Relaxed crystal structures

Ca2MnSbO6 (P21/m), relaxed in r2SCAN+U:
{"group": "P2_1/m", "cell": {"a": 5.525, "b": 7.615, "c": 5.613, "beta": 93.94}, "sites": [["Ca", "2e", 0.0206, 0.25, 0.56], ["Ca", "2e", 0.5078, 0.25, 0.0389], ["Mn", "2a", 0, 0, 0], ["Sb", "2d", 0.5, 0, 0.5], ["O", "2e", 0.6018, 0.25, 0.4626], ["O", "2e", 0.9193, 0.25, 0.9653], ["O", "4f", 0.198, 0.0474, 0.2965], ["O", "4f", 0.3199, 0.0497, 0.7787]]}

MnSbO3F (Cc), relaxed in r2SCAN+U:
{"group": "Cc", "cell": {"a": 6.505, "b": 9.453, "c": 5.742, "beta": 124.57}, "sites": [["Mn", "4a", 0, 0.1055, 0], ["Sb", "4a", 0.4899, 0.1226, -0.0262], ["O", "4a", 0.1763, 0.966, 0.3147], ["F", "4a", 0.8862, 0.2741, 0.7033], ["O", "4a", 0.6326, 0.9772, 0.292], ["O", "4a", 0.3233, 0.2816, 0.6835]]}

Mn2O(PO4) (C2/c), relaxed in r2SCAN+U:
{"group": "C2/c", "cell": {"a": 8.054, "b": 7.564, "c": 7.511, "beta": 126.16}, "sites": [["Mn", "4b", 0, 0.5, 0], ["Mn", "4c", 0.25, 0.25, 0], ["P", "4e", 0, 0.1191, 0.25], ["O", "8f", 0.188, 0.9963, 0.4007], ["O", "8f", 0.053, 0.2339, 0.1231], ["O", "4e", 0, 0.6509, 0.25]]}

NiMnO(PO4) (C2/c), relaxed in r2SCAN+U:
{"group": "C2/c", "cell": {"a": 7.799, "b": 7.443, "c": 7.368, "beta": 125.19}, "sites": [["Ni", "4b", 0, 0.5, 0], ["Mn", "4c", 0.25, 0.25, 0], ["P", "4e", 0, 0.1251, 0.25], ["O", "8f", 0.1916, 0.999, 0.3886], ["O", "8f", 0.0445, 0.2417, 0.1118], ["O", "4e", 0, 0.6396, 0.25]]}

MnFeO2(OH)2 (Fdd2), relaxed in r2SCAN+U:
{"group": "Fdd2", "cell": {"a": 10.182, "b": 8.852, "c": 5.928}, "sites": [["Mn", "8a", 0, 0, 0], ["Fe", "8a", 0, 0, 0.4732], ["O", "16b", 0.1885, 0.1226, 0.9984], ["O", "16b", 0.1752, 0.1242, 0.4847], ["H", "16b", 0.2426, 0.0269, 0.9963]]}
